Relaxed surfaces of NdRuSi (P4/nmm)

Miller indices refer to the conventional cell with roughly a = 4.2 Å, c = 6.8 Å. A slab's termination, or an adsorbate's site, needn't be the most stable one. Unless it was free, the lattice is the bulk crystal's, which may come from another functional.

A (001) slab (4 Nd, 4 Ru and 4 Si atoms), relaxed in RPBE:
12
Lattice="4.2488 0 0 0 4.2488 0 0 0 27.0891" pbc="T T F"
Nd 1.062 1.062 7.84
Si 3.187 3.187 8.813
Ru 3.187 1.062 10.019
Ru 1.062 3.187 10.019
Si 1.062 1.062 11.238
Nd 3.187 3.187 12.305
Nd 1.062 1.062 14.785
Si 3.187 3.187 15.851
Ru 3.187 1.062 17.07
Ru 1.062 3.187 17.07
Si 1.062 1.062 18.276
Nd 3.187 3.187 19.249

A (001) slab with N added as an adsorbate (1 N, 8 Nd, 8 Ru and 8 Si atoms), relaxed in RPBE with the first 16 atoms held:
25
Lattice="4.2488 4.2488 0 -4.2488 4.2488 0 0 0 27.0891" pbc="T T F"
Nd 1.062 1.062 6.59
Nd 1.062 5.311 6.59
Si -1.062 3.187 7.563
Si 3.187 3.187 7.563
Ru -1.062 1.062 8.769
Ru -3.187 3.187 8.769
Ru 1.062 3.187 8.769
Ru -1.062 5.311 8.769
Si 1.062 1.062 9.988
Si 1.062 5.311 9.988
Nd -1.062 3.187 11.055
Nd 3.187 3.187 11.055
Nd 1.062 1.062 13.535
Nd 1.062 5.311 13.535
Si -1.062 3.187 14.601
Si 3.187 3.187 14.601
Ru -1.108 5.311 15.725
Ru 1.054 3.184 15.786
Ru 3.156 5.311 15.824
Ru 1.054 7.438 15.786
Si 1.03 1.062 16.977
Si 1.058 5.311 16.961
Nd -0.891 3.354 18.13
Nd -0.891 7.268 18.13
N 0.393 5.311 18.605

A (001) slab with N added as an adsorbate (1 N, 8 Nd, 8 Ru and 8 Si atoms), relaxed in RPBE with the first 16 atoms held:
25
Lattice="4.2488 4.2488 0 -4.2488 4.2488 0 0 0 27.0891" pbc="T T F"
Nd 1.062 1.062 6.59
Nd 1.062 5.311 6.59
Si -1.062 3.187 7.563
Si 3.187 3.187 7.563
Ru -1.062 1.062 8.769
Ru -3.187 3.187 8.769
Ru 1.062 3.187 8.769
Ru -1.062 5.311 8.769
Si 1.062 1.062 9.988
Si 1.062 5.311 9.988
Nd -1.062 3.187 11.055
Nd 3.187 3.187 11.055
Nd 1.062 1.062 13.535
Nd 1.062 5.311 13.535
Si -1.062 3.187 14.601
Si 3.187 3.187 14.601
Ru -1.038 1.055 15.752
Ru 1.069 3.162 15.752
Ru -1.052 5.311 15.805
Ru 1.062 7.425 15.805
Si -3.17 5.294 16.983
Si 1.058 5.315 16.965
Nd -1.035 3.159 18.061
Nd 3.005 3.368 18.177
N 1.371 5.002 18.653

A (001) slab with N added as an adsorbate (1 N, 8 Nd, 8 Ru and 8 Si atoms), relaxed in RPBE with the first 16 atoms held:
25
Lattice="4.2488 4.2488 0 -4.2488 4.2488 0 0 0 27.0891" pbc="T T F"
Nd 1.062 1.062 6.59
Nd 1.062 5.311 6.59
Si -1.062 3.187 7.563
Si 3.187 3.187 7.563
Ru -1.062 1.062 8.769
Ru -3.187 3.187 8.769
Ru 1.062 3.187 8.769
Ru -1.062 5.311 8.769
Si 1.062 1.062 9.988
Si 1.062 5.311 9.988
Nd -1.062 3.187 11.055
Nd 3.187 3.187 11.055
Nd 1.062 1.062 13.535
Nd 1.062 5.311 13.535
Si -1.062 3.187 14.601
Si 3.187 3.187 14.601
Ru -1.054 1.062 15.776
Ru -3.187 3.195 15.776
Ru 1.062 3.178 15.776
Ru -1.071 5.311 15.776
Si 1.062 1.062 16.988
Si 1.062 5.311 16.963
Nd -1.062 3.187 18.104
Nd 3.187 3.187 18.104
N 1.062 5.311 18.686
